Relaxed crystal structures

Mn8TiSi15O40 (P-1), relaxed in r2SCAN+U:
{"group": "P-1", "cell": {"a": 6.398, "b": 8.183, "c": 13.319, "alpha": 90.99, "beta": 114.76, "gamma": 88.93}, "sites": [["Ti", "1a", 0, 0, 0], ["Si", "1b", 0, 0, 0.5], ["Si", "2i", 0.0063, 0.0034, 0.2575], ["Si", "1e", 0.5, 0.5, 0], ["Si", "1h", 0.5, 0.5, 0.5], ["Si", "2i", 0.4995, 0.4992, 0.2504], ["Mn", "2i", 0.0054, 0.3217, 0.1296], ["Mn", "2i", 0.003, 0.3195, 0.6275], ["Mn", "2i", 0.5108, 0.8165, 0.1289], ["Mn", "2i", 0.4978, 0.8181, 0.6272], ["Si", "2i", -0.0036, 0.6718, 0.1279], ["Si", "2i", -0.0052, 0.674, 0.6227], ["Si", "2i", 0.5116, 0.1781, 0.1289], ["Si", "2i", 0.4955, 0.176, 0.624], ["O", "2i", -0.005, 0.0684, 0.1336], ["O", "2i", -0.0109, 0.0661, 0.6213], ["O", "2i", 0.4904, 0.5637, 0.1245], ["O", "2i", 0.4927, 0.5641, 0.624], ["O", "2i", 0.1138, 0.2058, 0.312], ["O", "2i", 0.0994, 0.2042, 0.8023], ["O", "2i", 0.075, 0.7722, 0.0462], ["O", "2i", 0.0713, 0.7875, 0.5447], ["O", "2i", 0.599, 0.7049, 0.3034], ["O", "2i", 0.5991, 0.7052, 0.804], ["O", "2i", 0.5783, 0.2905, 0.047], ["O", "2i", 0.568, 0.2887, 0.5443], ["O", "2i", 0.1932, 0.4631, 0.4468], ["O", "2i", 0.1977, 0.4592, 0.9438], ["O", "2i", 0.2016, 0.5556, 0.2105], ["O", "2i", 0.2028, 0.561, 0.7074], ["O", "2i", 0.6953, 0.9594, 0.4451], ["O", "2i", 0.6667, 0.9613, 0.9431], ["O", "2i", 0.7164, 0.0692, 0.218], ["O", "2i", 0.7032, 0.0613, 0.7056]]}

Mn8VSi15O40 (P-1), relaxed in r2SCAN+U:
{"group": "P-1", "cell": {"a": 6.37, "b": 8.188, "c": 12.1, "alpha": 90.6, "beta": 93.99, "gamma": 90.99}, "sites": [["Mn", "2i", 0.1242, 0.322, 0.1265], ["Mn", "2i", 0.1307, 0.8185, 0.6276], ["Mn", "2i", 0.3741, 0.1826, 0.8732], ["Mn", "2i", 0.3752, 0.6794, 0.3724], ["V", "1a", 0, 0, 0], ["Si", "1e", 0.5, 0.5, 0], ["Si", "1f", 0.5, 0, 0.5], ["Si", "1g", 0, 0.5, 0.5], ["Si", "2i", 0.1278, 0.1764, 0.6241], ["Si", "2i", 0.1288, 0.6734, 0.1272], ["Si", "2i", 0.2494, 0.5012, 0.7499], ["Si", "2i", 0.2509, 0.0013, 0.2567], ["Si", "2i", 0.3713, 0.3248, 0.3762], ["Si", "2i", 0.3842, 0.8217, 0.8723], ["O", "2i", 0.0039, 0.0607, 0.7063], ["O", "2i", 0.0102, 0.5536, 0.2097], ["O", "2i", 0.0271, 0.7109, 0.4548], ["O", "2i", 0.039, 0.2257, 0.9502], ["O", "2i", 0.1312, 0.5646, 0.6242], ["O", "2i", 0.1315, 0.065, 0.1306], ["O", "2i", 0.1975, 0.205, 0.3093], ["O", "2i", 0.2055, 0.7057, 0.8045], ["O", "2i", 0.2487, 0.0417, 0.5537], ["O", "2i", 0.2509, 0.5459, 0.0523], ["O", "2i", 0.2538, 0.4605, 0.4476], ["O", "2i", 0.2784, 0.9588, 0.9458], ["O", "2i", 0.2953, 0.2956, 0.6965], ["O", "2i", 0.296, 0.7965, 0.1974], ["O", "2i", 0.3685, 0.9332, 0.3783], ["O", "2i", 0.3686, 0.4362, 0.8751], ["O", "2i", 0.4612, 0.2924, 0.0494], ["O", "2i", 0.4723, 0.7886, 0.546], ["O", "2i", 0.4942, 0.4392, 0.2924], ["O", "2i", 0.4988, 0.0684, 0.2159]]}

Mn8WSi15O40 (P-1), relaxed in r2SCAN+U:
{"group": "P-1", "cell": {"a": 6.383, "b": 8.218, "c": 13.345, "alpha": 91.12, "beta": 114.66, "gamma": 89.04}, "sites": [["W", "1a", 0, 0, 0], ["Si", "1b", 0, 0, 0.5], ["Si", "2i", 0.009, 0.0053, 0.2599], ["Si", "1e", 0.5, 0.5, 0], ["Si", "1h", 0.5, 0.5, 0.5], ["Si", "2i", 0.5005, 0.4971, 0.2511], ["Mn", "2i", 0.0053, 0.3257, 0.1274], ["Mn", "2i", 0.0001, 0.3203, 0.6268], ["Mn", "2i", 0.5114, 0.8116, 0.1309], ["Mn", "2i", 0.4945, 0.8186, 0.6263], ["Si", "2i", -0.0005, 0.6711, 0.1291], ["Si", "2i", -0.0069, 0.6752, 0.6217], ["Si", "2i", 0.5173, 0.1793, 0.1306], ["Si", "2i", 0.4956, 0.1771, 0.6244], ["O", "2i", -0.006, 0.0774, 0.1373], ["O", "2i", -0.012, 0.0676, 0.6208], ["O", "2i", 0.4919, 0.5606, 0.1253], ["O", "2i", 0.4918, 0.5653, 0.6236], ["O", "2i", 0.1229, 0.2032, 0.3177], ["O", "2i", 0.0998, 0.2016, 0.8042], ["O", "2i", 0.0924, 0.7628, 0.0499], ["O", "2i", 0.0727, 0.788, 0.5445], ["O", "2i", 0.6004, 0.703, 0.3039], ["O", "2i", 0.5995, 0.7057, 0.8043], ["O", "2i", 0.5779, 0.2904, 0.0464], ["O", "2i", 0.5698, 0.2896, 0.5454], ["O", "2i", 0.1936, 0.4627, 0.4478], ["O", "2i", 0.1981, 0.4573, 0.944], ["O", "2i", 0.2007, 0.5533, 0.2124], ["O", "2i", 0.2008, 0.5632, 0.7071], ["O", "2i", 0.6952, 0.9582, 0.445], ["O", "2i", 0.6567, 0.965, 0.9391], ["O", "2i", 0.721, 0.0741, 0.222], ["O", "2i", 0.7028, 0.0634, 0.7067]]}

PbMn8Si15O40 (P-1), relaxed in r2SCAN+U:
{"group": "P-1", "cell": {"a": 6.407, "b": 8.251, "c": 13.37, "alpha": 91.17, "beta": 114.71, "gamma": 88.6}, "sites": [["Pb", "1a", 0, 0, 0], ["Si", "1b", 0, 0, 0.5], ["Si", "2i", 0.0121, 0.0094, 0.2626], ["Si", "1e", 0.5, 0.5, 0], ["Si", "1h", 0.5, 0.5, 0.5], ["Si", "2i", 0.5014, 0.4987, 0.2516], ["Mn", "2i", 0.0099, 0.3315, 0.1326], ["Mn", "2i", -0.0003, 0.319, 0.6265], ["Mn", "2i", 0.5163, 0.8097, 0.1296], ["Mn", "2i", 0.4904, 0.8169, 0.6267], ["Si", "2i", -0.0038, 0.6712, 0.1297], ["Si", "2i", -0.0091, 0.674, 0.6207], ["Si", "2i", 0.5241, 0.1819, 0.1338], ["Si", "2i", 0.4952, 0.1766, 0.6245], ["O", "2i", -0.0101, 0.0877, 0.1413], ["O", "2i", -0.0167, 0.0676, 0.6194], ["O", "2i", 0.4871, 0.5614, 0.1249], ["O", "2i", 0.4898, 0.564, 0.6232], ["O", "2i", 0.1322, 0.2037, 0.3224], ["O", "2i", 0.1032, 0.1965, 0.8065], ["O", "2i", 0.0829, 0.7541, 0.0456], ["O", "2i", 0.0685, 0.7866, 0.5431], ["O", "2i", 0.6021, 0.7032, 0.3042], ["O", "2i", 0.5996, 0.7026, 0.8041], ["O", "2i", 0.5748, 0.2926, 0.0467], ["O", "2i", 0.5659, 0.2889, 0.5446], ["O", "2i", 0.1931, 0.4653, 0.4467], ["O", "2i", 0.1988, 0.4587, 0.94], ["O", "2i", 0.2013, 0.5577, 0.2148], ["O", "2i", 0.1998, 0.5632, 0.7071], ["O", "2i", 0.6944, 0.9597, 0.4425], ["O", "2i", 0.6356, 0.9673, 0.9346], ["O", "2i", 0.7304, 0.0857, 0.2306], ["O", "2i", 0.7053, 0.0657, 0.7079]]}

Mn8AlSi15O40 (P1), relaxed in r2SCAN+U:
{"group": "P1", "cell": {"a": 6.337, "b": 8.158, "c": 13.259, "alpha": 91.06, "beta": 114.63, "gamma": 88.75}, "sites": [["Al", "1a", -0.0005, 0.9969, 0.996], ["Si", "1a", -0.0007, 0.0005, 0.5007], ["Si", "1a", -0.0011, 0.0038, 0.2549], ["Si", "1a", 0.9973, 0.9948, 0.7465], ["Si", "1a", 0.501, 0.5003, 0.0009], ["Si", "1a", 0.4995, 0.5, 0.4999], ["Si", "1a", 0.4956, 0.5017, 0.2504], ["Si", "1a", 0.5023, 0.5004, 0.7504], ["Mn", "1a", -0.0346, 0.3015, 0.1158], ["Mn", "1a", 0.9992, 0.6816, 0.8722], ["Mn", "1a", 0.0001, 0.3189, 0.6297], ["Mn", "1a", 0.9988, 0.6819, 0.3714], ["Mn", "1a", 0.4946, 0.819, 0.126], ["Mn", "1a", 0.4954, 0.1797, 0.8684], ["Mn", "1a", 0.4979, 0.8187, 0.6287], ["Mn", "1a", 0.4993, 0.1817, 0.3713], ["Si", "1a", 1.0017, 0.6757, 0.1283], ["Si", "1a", 0.0065, 0.3254, 0.875], ["Si", "1a", 0.9958, 0.6746, 0.6235], ["Si", "1a", 0.0004, 0.3261, 0.3756], ["Si", "1a", 0.4969, 0.1771, 0.1284], ["Si", "1a", 0.5001, 0.8236, 0.8729], ["Si", "1a", 0.4956, 0.1765, 0.6247], ["Si", "1a", 0.5029, 0.8243, 0.375], ["O", "1a", 0.9867, 0.0745, 0.1289], ["O", "1a", 0.0106, 0.9286, 0.8685], ["O", "1a", 0.9894, 0.066, 0.6231], ["O", "1a", 0.0105, 0.9354, 0.3778], ["O", "1a", 0.4909, 0.5653, 0.1244], ["O", "1a", 0.5157, 0.434, 0.8784], ["O", "1a", 0.4912, 0.5638, 0.6239], ["O", "1a", 0.5082, 0.434, 0.3763], ["O", "1a", 0.1054, 0.2082, 0.3056], ["O", "1a", 0.8828, 0.795, 0.6874], ["O", "1a", 0.1082, 0.2019, 0.8067], ["O", "1a", 0.8904, 0.8017, 0.1924], ["O", "1a", 0.0709, 0.7779, 0.0443], ["O", "1a", 0.9285, 0.2245, 0.9583], ["O", "1a", 0.0718, 0.7876, 0.5443], ["O", "1a", 0.9285, 0.2122, 0.4553], ["O", "1a", 0.6087, 0.7054, 0.3061], ["O", "1a", 0.3964, 0.2961, 0.6963], ["O", "1a", 0.6081, 0.7018, 0.8059], ["O", "1a", 0.3771, 0.3, 0.1898], ["O", "1a", 0.587, 0.2888, 0.0517], ["O", "1a", 0.4397, 0.709, 0.9571], ["O", "1a", 0.568, 0.2887, 0.5443], ["O", "1a", 0.4292, 0.7115, 0.4549], ["O", "1a", 0.1894, 0.4629, 0.4454], ["O", "1a", 0.8085, 0.5367, 0.5532], ["O", "1a", 0.1992, 0.4597, 0.9454], ["O", "1a", 0.8215, 0.5273, 0.063], ["O", "1a", 0.2114, 0.5727, 0.2186], ["O", "1a", 0.7992, 0.4379, 0.7887], ["O", "1a", 0.2052, 0.5636, 0.7111], ["O", "1a", 0.7891, 0.4345, 0.2887], ["O", "1a", 0.6919, 0.9611, 0.4455], ["O", "1a", 0.3058, 0.0404, 0.5545], ["O", "1a", 0.6772, 0.9648, 0.9422], ["O", "1a", 0.3201, 0.0396, 0.0553], ["O", "1a", 0.7073, 0.0724, 0.2195], ["O", "1a", 0.289, 0.9263, 0.7808], ["O", "1a", 0.7045, 0.0649, 0.7095], ["O", "1a", 0.2933, 0.9387, 0.2905]]}

Mn7CrSi16O40 (P1), relaxed in r2SCAN+U:
{"group": "P1", "cell": {"a": 6.339, "b": 8.154, "c": 13.207, "alpha": 90.69, "beta": 114.63, "gamma": 89.37}, "sites": [["Si", "1a", 0, 0, 0], ["Si", "1a", -0.001, 0.0006, 0.501], ["Si", "1a", 0.0005, 0.002, 0.2525], ["Si", "1a", -0.0004, 0, 0.7506], ["Si", "1a", 0.4998, 0.502, 0.0017], ["Si", "1a", 0.5, 0.5004, 0.5013], ["Si", "1a", 0.4978, 0.5014, 0.2515], ["Si", "1a", 0.5007, 0.5011, 0.7514], ["Cr", "1a", 0.9641, 0.3108, 0.1162], ["Mn", "1a", 0.9992, 0.6804, 0.8734], ["Mn", "1a", -0.0011, 0.3199, 0.6271], ["Mn", "1a", 1, 0.6799, 0.3733], ["Mn", "1a", 0.5018, 0.8214, 0.1299], ["Mn", "1a", 0.4964, 0.1807, 0.8714], ["Mn", "1a", 0.4995, 0.8203, 0.6274], ["Mn", "1a", 0.4967, 0.1815, 0.3727], ["Si", "1a", 0.0015, 0.6784, 0.1283], ["Si", "1a", 0.0026, 0.3244, 0.8754], ["Si", "1a", 0.9985, 0.6766, 0.6264], ["Si", "1a", 0.002, 0.3238, 0.3759], ["Si", "1a", 0.4939, 0.1791, 0.1272], ["Si", "1a", 0.5037, 0.8246, 0.8764], ["Si", "1a", 0.4976, 0.1767, 0.6262], ["Si", "1a", 0.5031, 0.8239, 0.376], ["O", "1a", 0.9958, 0.0697, 0.1258], ["O", "1a", 0.0059, 0.9349, 0.8762], ["O", "1a", 0.9951, 0.0651, 0.6258], ["O", "1a", 0.0046, 0.9348, 0.3767], ["O", "1a", 0.4941, 0.5665, 0.1257], ["O", "1a", 0.5089, 0.4365, 0.878], ["O", "1a", 0.4944, 0.5655, 0.6258], ["O", "1a", 0.5066, 0.4355, 0.3775], ["O", "1a", 0.1043, 0.2033, 0.3075], ["O", "1a", 0.899, 0.7951, 0.6972], ["O", "1a", 0.1017, 0.2056, 0.8047], ["O", "1a", 0.8947, 0.7994, 0.1951], ["O", "1a", 0.0764, 0.7916, 0.0477], ["O", "1a", 0.9171, 0.2089, 0.9507], ["O", "1a", 0.0782, 0.7903, 0.5483], ["O", "1a", 0.9222, 0.2108, 0.4546], ["O", "1a", 0.6083, 0.7062, 0.3071], ["O", "1a", 0.4, 0.2952, 0.698], ["O", "1a", 0.6027, 0.7062, 0.8055], ["O", "1a", 0.3918, 0.2985, 0.196], ["O", "1a", 0.579, 0.2905, 0.0488], ["O", "1a", 0.4259, 0.7109, 0.9553], ["O", "1a", 0.5785, 0.2906, 0.5487], ["O", "1a", 0.4236, 0.711, 0.4548], ["O", "1a", 0.1941, 0.4574, 0.4496], ["O", "1a", 0.8064, 0.5432, 0.5534], ["O", "1a", 0.1955, 0.457, 0.9493], ["O", "1a", 0.8124, 0.5409, 0.0568], ["O", "1a", 0.2111, 0.5721, 0.2153], ["O", "1a", 0.7984, 0.4421, 0.7928], ["O", "1a", 0.2038, 0.5604, 0.7103], ["O", "1a", 0.7956, 0.4392, 0.2925], ["O", "1a", 0.6933, 0.9585, 0.4496], ["O", "1a", 0.305, 0.0438, 0.5527], ["O", "1a", 0.6951, 0.9583, 0.95], ["O", "1a", 0.3043, 0.0451, 0.0523], ["O", "1a", 0.7016, 0.0635, 0.21], ["O", "1a", 0.298, 0.9407, 0.7931], ["O", "1a", 0.7025, 0.0597, 0.7093], ["O", "1a", 0.2966, 0.9392, 0.2917]]}

Mn8PdSi15O40 (P-1), relaxed in r2SCAN+U:
{"group": "P-1", "cell": {"a": 6.368, "b": 8.201, "c": 13.306, "alpha": 90.8, "beta": 114.75, "gamma": 89.27}, "sites": [["Pd", "1a", 0, 0, 0], ["Si", "1b", 0, 0, 0.5], ["Si", "2i", 0.0045, 0.0046, 0.2567], ["Si", "1e", 0.5, 0.5, 0], ["Si", "1h", 0.5, 0.5, 0.5], ["Si", "2i", 0.5001, 0.5004, 0.2507], ["Mn", "2i", 0.0022, 0.3282, 0.1286], ["Mn", "2i", 0.0002, 0.3194, 0.6262], ["Mn", "2i", 0.505, 0.8171, 0.1268], ["Mn", "2i", 0.4981, 0.8187, 0.6273], ["Si", "2i", -0.0027, 0.6769, 0.1278], ["Si", "2i", -0.0047, 0.6747, 0.6224], ["Si", "2i", 0.5094, 0.1813, 0.1294], ["Si", "2i", 0.4965, 0.1765, 0.6247], ["O", "2i", -0.0077, 0.0837, 0.136], ["O", "2i", -0.0089, 0.0666, 0.6221], ["O", "2i", 0.4926, 0.5646, 0.1248], ["O", "2i", 0.4947, 0.5643, 0.6244], ["O", "2i", 0.116, 0.2046, 0.3146], ["O", "2i", 0.1036, 0.1983, 0.806], ["O", "2i", 0.0942, 0.7738, 0.0497], ["O", "2i", 0.0753, 0.7883, 0.5452], ["O", "2i", 0.6013, 0.7047, 0.3042], ["O", "2i", 0.6028, 0.7024, 0.8048], ["O", "2i", 0.5815, 0.2938, 0.049], ["O", "2i", 0.572, 0.2897, 0.5457], ["O", "2i", 0.1935, 0.4615, 0.4485], ["O", "2i", 0.197, 0.4531, 0.9466], ["O", "2i", 0.2003, 0.5594, 0.2109], ["O", "2i", 0.2018, 0.5609, 0.7074], ["O", "2i", 0.695, 0.958, 0.4463], ["O", "2i", 0.6653, 0.961, 0.9456], ["O", "2i", 0.7112, 0.0708, 0.219], ["O", "2i", 0.704, 0.0623, 0.7072]]}

Mn7VSi16O40 (P1), relaxed in r2SCAN+U:
{"group": "P1", "cell": {"a": 6.315, "b": 8.176, "c": 13.181, "alpha": 90.71, "beta": 114.51, "gamma": 89.36}, "sites": [["Si", "1a", 0, 0, 0], ["Si", "1a", -0.0013, 0.0031, 0.5009], ["Si", "1a", -0.002, 0.0026, 0.2515], ["Si", "1a", -0.0014, 0.0024, 0.7504], ["Si", "1a", 0.5034, 0.505, 0.0021], ["Si", "1a", 0.4982, 0.5023, 0.5005], ["Si", "1a", 0.4951, 0.5053, 0.2507], ["Si", "1a", 0.5002, 0.5029, 0.7513], ["V", "1a", 0.9772, 0.3065, 0.1187], ["Mn", "1a", 1.0016, 0.6818, 0.8738], ["Mn", "1a", -0.0021, 0.3229, 0.6272], ["Mn", "1a", 0.9997, 0.6828, 0.3726], ["Mn", "1a", 0.4995, 0.8244, 0.1288], ["Mn", "1a", 0.496, 0.1827, 0.8719], ["Mn", "1a", 0.498, 0.822, 0.6274], ["Mn", "1a", 0.497, 0.1829, 0.3729], ["Si", "1a", -0.0003, 0.6813, 0.1273], ["Si", "1a", 0.0034, 0.3266, 0.8767], ["Si", "1a", 0.9973, 0.6791, 0.6257], ["Si", "1a", -0.0019, 0.3265, 0.3744], ["Si", "1a", 0.4936, 0.1825, 0.1263], ["Si", "1a", 0.502, 0.8263, 0.8755], ["Si", "1a", 0.4968, 0.1792, 0.6259], ["Si", "1a", 0.5029, 0.8261, 0.3765], ["O", "1a", 0.996, 0.0623, 0.1254], ["O", "1a", 0.0039, 0.9371, 0.8756], ["O", "1a", 0.9948, 0.0686, 0.6257], ["O", "1a", 0.0037, 0.9384, 0.3764], ["O", "1a", 0.4937, 0.5703, 0.1256], ["O", "1a", 0.5079, 0.4376, 0.8775], ["O", "1a", 0.4936, 0.5668, 0.6254], ["O", "1a", 0.5031, 0.4364, 0.3762], ["O", "1a", 0.0959, 0.2093, 0.3019], ["O", "1a", 0.8964, 0.7979, 0.6961], ["O", "1a", 0.1017, 0.2068, 0.8059], ["O", "1a", 0.8936, 0.8006, 0.1958], ["O", "1a", 0.0793, 0.793, 0.0473], ["O", "1a", 0.9188, 0.2136, 0.9544], ["O", "1a", 0.0797, 0.7931, 0.5485], ["O", "1a", 0.92, 0.2126, 0.4535], ["O", "1a", 0.609, 0.7086, 0.3078], ["O", "1a", 0.3981, 0.2976, 0.6975], ["O", "1a", 0.6023, 0.7075, 0.805], ["O", "1a", 0.3808, 0.3023, 0.1914], ["O", "1a", 0.5899, 0.2943, 0.052], ["O", "1a", 0.4205, 0.713, 0.9534], ["O", "1a", 0.5781, 0.2928, 0.5481], ["O", "1a", 0.4207, 0.7125, 0.4542], ["O", "1a", 0.1911, 0.4591, 0.4489], ["O", "1a", 0.8051, 0.546, 0.5518], ["O", "1a", 0.1983, 0.4573, 0.9505], ["O", "1a", 0.809, 0.5486, 0.0534], ["O", "1a", 0.2106, 0.5782, 0.2163], ["O", "1a", 0.7993, 0.4435, 0.7929], ["O", "1a", 0.2019, 0.5627, 0.7102], ["O", "1a", 0.7905, 0.4405, 0.2912], ["O", "1a", 0.6938, 0.9597, 0.451], ["O", "1a", 0.3046, 0.0466, 0.5517], ["O", "1a", 0.6935, 0.9599, 0.949], ["O", "1a", 0.3045, 0.049, 0.0498], ["O", "1a", 0.6979, 0.0655, 0.2103], ["O", "1a", 0.2968, 0.9424, 0.7918], ["O", "1a", 0.7014, 0.0628, 0.7096], ["O", "1a", 0.298, 0.9439, 0.2937]]}

Mn6VSi11O30 (P-1), relaxed in r2SCAN+U:
{"group": "P-1", "cell": {"a": 7.038, "b": 8.205, "c": 9.326, "alpha": 65.44, "beta": 76.7, "gamma": 90.01}, "sites": [["V", "1a", 0, 0, 0], ["Si", "1e", 0.5, 0.5, 0], ["Si", "2i", 0.1673, 0.8279, 0.3402], ["Si", "2i", 0.334, 0.6677, 0.6678], ["Mn", "2i", 0.0881, 0.236, 0.1688], ["Mn", "2i", 0.4177, 0.8979, 0.8393], ["Mn", "2i", 0.7508, 0.5705, 0.5], ["Si", "2i", 0.0811, 0.586, 0.1716], ["Si", "2i", 0.4252, 0.2644, 0.8293], ["Si", "2i", 0.7468, 0.9266, 0.5012], ["O", "2i", 0.0798, 0.9762, 0.1776], ["O", "2i", 0.4106, 0.6455, 0.8386], ["O", "2i", 0.7445, 0.3151, 0.5016], ["O", "2i", 0.2762, 0.0315, 0.3391], ["O", "2i", 0.603, 0.7012, 0.0063], ["O", "2i", 0.9445, 0.3705, 0.6687], ["O", "2i", 0.0854, 0.7678, 0.0095], ["O", "2i", 0.419, 0.4548, 0.6761], ["O", "2i", 0.747, 0.1161, 0.3445], ["O", "2i", 0.7404, 0.8864, 0.1475], ["O", "2i", 0.0944, 0.5631, 0.7968], ["O", "2i", 0.4273, 0.2239, 0.4661], ["O", "2i", 0.9413, 0.8246, 0.4781], ["O", "2i", 0.2745, 0.4832, 0.1472], ["O", "2i", 0.6224, 0.168, 0.8075]]}

CuMn7Si16O40 (P1), relaxed in r2SCAN+U:
{"group": "P1", "cell": {"a": 6.407, "b": 8.112, "c": 13.232, "alpha": 90.66, "beta": 114.99, "gamma": 89.32}, "sites": [["Si", "1a", 0, 0, 0], ["Si", "1a", 0.9986, 0.003, 0.5008], ["Si", "1a", -0.0001, 0.0031, 0.2527], ["Si", "1a", -0.0008, 0.002, 0.7507], ["Si", "1a", 0.4999, 0.5014, 0.0023], ["Si", "1a", 0.501, 0.5022, 0.5016], ["Si", "1a", 0.4992, 0.5013, 0.2524], ["Si", "1a", 0.5006, 0.5031, 0.7515], ["Cu", "1a", 0.941, 0.3004, 0.1077], ["Mn", "1a", 0.9908, 0.6838, 0.8717], ["Mn", "1a", 1, 0.3212, 0.6265], ["Mn", "1a", -0.0027, 0.6818, 0.3733], ["Mn", "1a", 0.5115, 0.8191, 0.1324], ["Mn", "1a", 0.4882, 0.1837, 0.8696], ["Mn", "1a", 0.5015, 0.8215, 0.627], ["Mn", "1a", 0.4897, 0.1844, 0.3711], ["Si", "1a", 0.0025, 0.6718, 0.1294], ["Si", "1a", 0.0052, 0.3297, 0.8762], ["Si", "1a", 0.9989, 0.6777, 0.627], ["Si", "1a", 0.0031, 0.3275, 0.3753], ["Si", "1a", 0.4909, 0.1754, 0.1282], ["Si", "1a", 0.507, 0.8286, 0.8769], ["Si", "1a", 0.4976, 0.1775, 0.6266], ["Si", "1a", 0.5036, 0.8274, 0.3756], ["O", "1a", 0.9905, 0.0706, 0.1246], ["O", "1a", 0.0085, 0.9384, 0.8769], ["O", "1a", 0.9947, 0.0664, 0.626], ["O", "1a", 0.0063, 0.9375, 0.3771], ["O", "1a", 0.4936, 0.5642, 0.1258], ["O", "1a", 0.5127, 0.4393, 0.8791], ["O", "1a", 0.4936, 0.5666, 0.6258], ["O", "1a", 0.5107, 0.438, 0.3792], ["O", "1a", 0.0966, 0.2075, 0.3035], ["O", "1a", 0.9009, 0.796, 0.6982], ["O", "1a", 0.0994, 0.2092, 0.8047], ["O", "1a", 0.8992, 0.7961, 0.1961], ["O", "1a", 0.0555, 0.7869, 0.0425], ["O", "1a", 0.9344, 0.2153, 0.9571], ["O", "1a", 0.0718, 0.7911, 0.5468], ["O", "1a", 0.9307, 0.2143, 0.4563], ["O", "1a", 0.6079, 0.7103, 0.3066], ["O", "1a", 0.4017, 0.2959, 0.699], ["O", "1a", 0.6009, 0.71, 0.8044], ["O", "1a", 0.4027, 0.2959, 0.2007], ["O", "1a", 0.5599, 0.2857, 0.044], ["O", "1a", 0.4498, 0.7145, 0.962], ["O", "1a", 0.5741, 0.2909, 0.548], ["O", "1a", 0.4312, 0.7148, 0.4567], ["O", "1a", 0.1966, 0.4613, 0.4476], ["O", "1a", 0.8072, 0.5425, 0.5567], ["O", "1a", 0.1955, 0.4673, 0.9444], ["O", "1a", 0.8196, 0.5243, 0.0646], ["O", "1a", 0.2195, 0.5747, 0.2167], ["O", "1a", 0.7962, 0.444, 0.794], ["O", "1a", 0.2063, 0.5621, 0.7102], ["O", "1a", 0.7965, 0.4449, 0.2951], ["O", "1a", 0.6932, 0.9645, 0.447], ["O", "1a", 0.3052, 0.0429, 0.5552], ["O", "1a", 0.6943, 0.9687, 0.9444], ["O", "1a", 0.3033, 0.0364, 0.0583], ["O", "1a", 0.7029, 0.06, 0.208], ["O", "1a", 0.2953, 0.9415, 0.7947], ["O", "1a", 0.7043, 0.0608, 0.7089], ["O", "1a", 0.2943, 0.9428, 0.2926]]}

Mn6VSi11O30 (P1), relaxed in r2SCAN+U:
{"group": "P1", "cell": {"a": 7.026, "b": 8.217, "c": 9.292, "alpha": 65.21, "beta": 76.75, "gamma": 90.37}, "sites": [["V", "1a", 0.0889, 0.5928, 0.1669], ["Si", "1a", -0.0018, 0.0054, 0.9977], ["Si", "1a", 0.5076, 0.4966, 1], ["Si", "1a", 0.1664, 0.8336, 0.3374], ["Si", "1a", 0.833, 0.1679, 0.6657], ["Si", "1a", 0.336, 0.6668, 0.6692], ["Si", "1a", 0.6668, 0.3287, 0.3336], ["Si", "1a", 0.9206, 0.4094, 0.8309], ["Si", "1a", 0.4143, 0.2598, 0.8348], ["Si", "1a", 0.5864, 0.7391, 0.1648], ["Si", "1a", 0.7487, 0.924, 0.5056], ["Si", "1a", 0.2548, 0.0753, 0.4975], ["Mn", "1a", 0.0893, 0.2291, 0.1725], ["Mn", "1a", 0.9158, 0.7733, 0.8238], ["Mn", "1a", 0.4179, 0.9013, 0.8392], ["Mn", "1a", 0.5824, 0.0982, 0.1625], ["Mn", "1a", 0.7508, 0.5634, 0.5062], ["Mn", "1a", 0.2487, 0.435, 0.4983], ["O", "1a", 0.0772, 0.9786, 0.1718], ["O", "1a", 0.9179, 0.026, 0.8281], ["O", "1a", 0.4072, 0.6429, 0.8445], ["O", "1a", 0.5957, 0.3499, 0.1606], ["O", "1a", 0.7481, 0.3115, 0.502], ["O", "1a", 0.2623, 0.6904, 0.4969], ["O", "1a", 0.281, 0.0349, 0.3356], ["O", "1a", 0.7228, 0.9653, 0.6659], ["O", "1a", 0.6127, 0.6991, 0.0035], ["O", "1a", 0.3952, 0.2966, 0.9967], ["O", "1a", 0.9418, 0.3693, 0.67], ["O", "1a", 0.0509, 0.6342, 0.3463], ["O", "1a", 0.0756, 0.7984, 0.9992], ["O", "1a", 0.9224, 0.219, 0.9876], ["O", "1a", 0.4114, 0.4505, 0.6798], ["O", "1a", 0.5952, 0.5496, 0.3195], ["O", "1a", 0.7368, 0.1096, 0.3497], ["O", "1a", 0.2629, 0.8863, 0.6539], ["O", "1a", 0.7554, 0.8956, 0.133], ["O", "1a", 0.2389, 0.1114, 0.8648], ["O", "1a", 0.0924, 0.5629, 0.7995], ["O", "1a", 0.9046, 0.4258, 0.197], ["O", "1a", 0.4257, 0.2302, 0.4653], ["O", "1a", 0.5804, 0.7663, 0.5407], ["O", "1a", 0.9508, 0.8352, 0.4827], ["O", "1a", 0.0584, 0.1724, 0.523], ["O", "1a", 0.2916, 0.4735, 0.1566], ["O", "1a", 0.7247, 0.5081, 0.8533], ["O", "1a", 0.6078, 0.1607, 0.808], ["O", "1a", 0.3844, 0.8307, 0.1887]]}
